Relaxed structures: Ba0.5Pb0.5HfO3/BaSnO3 on BaSnO3(001)

Each layer is strained to the substrate's lattice, and an alloy is one ordered cell. In a superlattice, the layers' middles were held while the interfaces relaxed.

Bulk Ba0.5Pb0.5HfO3, strained in its (001) plane, started from a⁻a⁻c⁻ tilts (Ba0.5Pb0.5HfO3), relaxed in r2SCAN:
{"group": "P2/c", "cell": {"a": 5.842, "b": 5.842, "c": 8.348, "beta": 90.16}, "sites": [["Ba", "2e", 0, 0.4976, 0.75], ["Hf", "2a", 0, 0, 0], ["Hf", "2b", 0.5, 0.5, 0], ["O", "2e", 0, 0.0186, 0.25], ["O", "2f", 0.5, 0.4638, 0.25], ["O", "4g", 0.2209, 0.2796, 0.5082], ["O", "4g", 0.2798, 0.2206, 0.9898], ["Pb", "2f", 0.5, 0.0241, 0.25]]}
